Relaxed structures: P6/mmm BaAg5(11-21) on I4/mmm TiAl3(112)

1 cell of BaAg5(11-21) on 2 of TiAl3(112), with [2-1-1-3] along [1-31]; the film is strained by +0.2% and +0.0% in the plane and +0.1% along its normal. The learned potential PET-MAD placed the film on the substrate, for up to three pairs of terminations. DFT then relaxed up to 6 Å on each side of the interface, with the rest of the substrate held and the rest of the film rigid, and the same atoms of each slab alone.

The interface (25 Ag, 36 Al, 5 Ba and 12 Ti atoms), relaxed in r2SCAN+rVV10:
78
Lattice="5.0545 5.3961 0 -5.0545 5.3961 0 0 0 38.4" pbc="T T F"
Al -2.335 5.4 7.017
Al 2.72 5.4 7.017
Al 0.319 1.389 7.071
Ti -2.141 2.7 7.124
Al 0.318 4.015 7.072
Al 0.32 6.785 7.071
Ti -2.141 8.097 7.124
Al 0.317 9.411 7.072
Al -3.244 4.047 9.342
Al 1.81 4.047 9.342
Ti -0.726 5.397 9.314
Ti 4.329 5.397 9.314
Al -3.245 6.745 9.342
Al 1.809 6.745 9.342
Al -0.694 2.699 9.377
Al -0.694 8.095 9.377
Ti 0.734 2.698 11.623
Al -1.793 4.047 11.623
Al 3.261 4.047 11.623
Al -4.321 5.396 11.623
Al 0.734 5.396 11.623
Al -1.793 6.745 11.623
Al 3.261 6.745 11.623
Ti 0.734 8.094 11.623
Al -0.353 1.349 13.905
Al 2.174 2.698 13.905
Al -0.353 4.047 13.905
Ti -2.88 5.396 13.905
Ti 2.174 5.396 13.905
Al -0.353 6.745 13.905
Al 2.174 8.094 13.905
Al -0.353 9.443 13.905
Al 1.104 6.715 16.144
Ti -1.447 8.098 16.143
Al 1.103 9.478 16.144
Al 1.101 1.343 16.201
Ti -1.427 2.7 16.234
Al 1.103 4.058 16.207
Al -1.418 5.396 16.197
Al 3.638 5.401 16.192
Al 0.168 8.1 18.216
Al 0.191 2.701 18.443
Ti 0.011 0.028 18.488
Al -2.53 4.066 18.474
Al 2.665 4.056 18.468
Ti -0.002 5.376 18.496
Al -2.4 6.745 18.459
Al 2.532 6.728 18.46
Ag 1.679 2.749 20.626
Ag -1.362 2.755 20.587
Ag -2.353 5.425 20.74
Ag 2.81 5.389 20.716
Ba 0.148 7.954 21.234
Ag 0.162 0.76 21.911
Ba 0.139 4.32 23.185
Ag -2.48 7.095 23.203
Ag 2.756 7.086 23.198
Ag -3.164 4.398 23.26
Ag 3.451 4.388 23.26
Ag 0.144 7.878 24.53
Ba 0.143 0.534 25.661
Ag -2.384 3.232 25.661
Ag 2.67 3.232 25.661
Ag -1.542 5.93 25.661
Ag 1.828 5.93 25.661
Ag 0.143 4.03 26.892
Ag -1.478 2.09 28.102
Ag 1.765 2.088 28.1
Ag -2.395 4.754 28.082
Ag 2.682 4.753 28.083
Ba 0.142 7.451 28.083
Ag 0.143 0.173 29.371
Ag -3.277 3.595 30.515
Ag -2.341 6.27 30.468
Ag 2.627 6.269 30.468
Ag -1.491 8.993 30.52
Ba 0.14 3.534 30.798
Ag 0.143 6.947 31.396

The strained slab of P6/mmm BaAg5(11-21) alone (25 Ag and 5 Ba atoms), relaxed in r2SCAN+rVV10:
30
Lattice="5.0545 5.3961 0 -5.0545 5.3961 0 0 0 24" pbc="T T F"
Ba 0.116 8.148 6.56
Ag 1.735 2.869 6.75
Ag -1.503 2.869 6.751
Ag -2.416 5.512 6.879
Ag 2.65 5.512 6.88
Ag 0.117 0.921 7.985
Ag -3.349 4.332 9.204
Ag 3.585 4.332 9.205
Ba 0.118 4.361 9.183
Ag -2.412 7.064 9.213
Ag 2.648 7.064 9.214
Ag 0.119 7.76 10.396
Ba 0.119 0.506 11.653
Ag -2.408 3.204 11.653
Ag 2.647 3.204 11.653
Ag -1.565 5.902 11.653
Ag 1.804 5.902 11.653
Ag 0.119 4.002 12.884
Ag -1.502 2.061 14.094
Ag 1.742 2.06 14.092
Ag -2.419 4.725 14.074
Ag 2.659 4.725 14.075
Ba 0.118 7.423 14.075
Ag 0.119 0.145 15.363
Ag -3.301 3.566 16.507
Ag -2.365 6.242 16.46
Ag 2.603 6.241 16.46
Ag -1.514 8.965 16.512
Ba 0.117 3.506 16.79
Ag 0.119 6.918 17.388

The interface (25 Ag, 36 Al, 5 Ba and 12 Ti atoms), relaxed in r2SCAN+rVV10:
78
Lattice="5.0545 5.3961 0 -5.0545 5.3961 0 0 0 38.4" pbc="T T F"
Al -2.335 5.4 7.208
Al 2.72 5.4 7.208
Al 0.319 1.389 7.262
Ti -2.141 2.7 7.316
Al 0.318 4.015 7.263
Al 0.32 6.785 7.262
Ti -2.141 8.097 7.316
Al 0.317 9.411 7.263
Al -3.244 4.047 9.534
Al 1.81 4.047 9.534
Ti -0.726 5.397 9.505
Ti 4.329 5.397 9.505
Al -3.245 6.745 9.533
Al 1.809 6.745 9.533
Al -0.694 2.699 9.568
Al -0.694 8.095 9.568
Ti 0.734 2.698 11.815
Al -1.793 4.047 11.815
Al 3.261 4.047 11.815
Al -4.321 5.396 11.815
Al 0.734 5.396 11.815
Al -1.793 6.745 11.815
Al 3.261 6.745 11.815
Ti 0.734 8.094 11.815
Al -0.353 1.349 14.096
Al 2.174 2.698 14.096
Al -0.353 4.047 14.096
Ti -2.88 5.396 14.096
Ti 2.174 5.396 14.096
Al -0.353 6.745 14.096
Al 2.174 8.094 14.096
Al -0.353 9.443 14.096
Al -1.397 5.414 16.343
Al 3.649 5.384 16.345
Al 1.061 6.737 16.341
Al 1.054 9.438 16.329
Al 1.129 1.331 16.445
Ti -1.402 2.707 16.361
Al 1.105 4.044 16.407
Ti -1.429 8.088 16.471
Al -2.492 4.129 18.406
Al 2.576 6.814 18.397
Al 2.566 4.042 18.649
Ti 0.035 5.394 18.676
Ti 5.006 5.375 18.69
Al 0.064 2.679 18.791
Al 0.115 8.092 18.835
Al -2.461 6.689 18.874
Ag 2.49 5.861 20.631
Ag 0.829 3.789 21.093
Ag -0.856 9.199 21.126
Ag -0.161 6.521 21.246
Ag 0.068 1.151 21.258
Ba -2.552 3.712 21.505
Ag -2.547 7.371 22.497
Ag 0.022 2.768 23.736
Ag -0.043 8.157 23.741
Ba 2.511 5.32 23.816
Ag -4.234 5.479 23.778
Ag -0.861 5.479 23.793
Ag -2.539 3.539 24.986
Ag -0.85 1.616 26.198
Ag -0.007 4.314 26.198
Ba -2.535 7.012 26.198
Ag 0.835 7.012 26.198
Ag -0.007 9.71 26.198
Ag 2.52 5.125 27.443
Ag -0.009 0.439 28.643
Ba -2.535 3.145 28.625
Ag 0.903 3.162 28.619
Ag -0.004 5.835 28.644
Ag -0.917 8.556 28.616
Ag -2.535 6.618 29.866
Ag -0.023 2.013 30.992
Ag 0.007 7.408 30.991
Ag -4.095 4.634 31.071
Ag -0.977 4.631 31.07
Ba 2.519 4.763 31.234

The strained slab of P6/mmm BaAg5(11-21) alone (25 Ag and 5 Ba atoms), relaxed in r2SCAN+rVV10:
30
Lattice="5.0545 5.3961 0 -5.0545 5.3961 0 0 0 24" pbc="T T F"
Ag 2.49 5.911 6.593
Ba -2.565 3.994 7.147
Ag 0.796 3.913 7.475
Ag -0.873 9.308 7.474
Ag -0.095 1.247 7.565
Ag 0.021 6.644 7.564
Ag -2.565 7.377 8.647
Ba 2.49 5.449 9.845
Ag -0.013 2.756 9.938
Ag -4.165 5.408 9.887
Ag -0.965 5.407 9.887
Ag -0.061 8.153 9.937
Ag -2.564 3.47 11.118
Ag -0.88 1.586 12.349
Ag -0.037 4.284 12.349
Ba -2.564 6.982 12.349
Ag 0.805 6.982 12.349
Ag -0.037 9.68 12.349
Ag 2.49 5.094 13.594
Ag -0.039 0.408 14.794
Ba -2.565 3.114 14.776
Ag 0.873 3.131 14.77
Ag -0.033 5.805 14.795
Ag -0.947 8.526 14.767
Ag -2.565 6.587 16.017
Ag -0.053 1.983 17.143
Ag -0.022 7.377 17.141
Ag -4.125 4.603 17.222
Ag -1.007 4.6 17.22
Ba 2.489 4.732 17.384
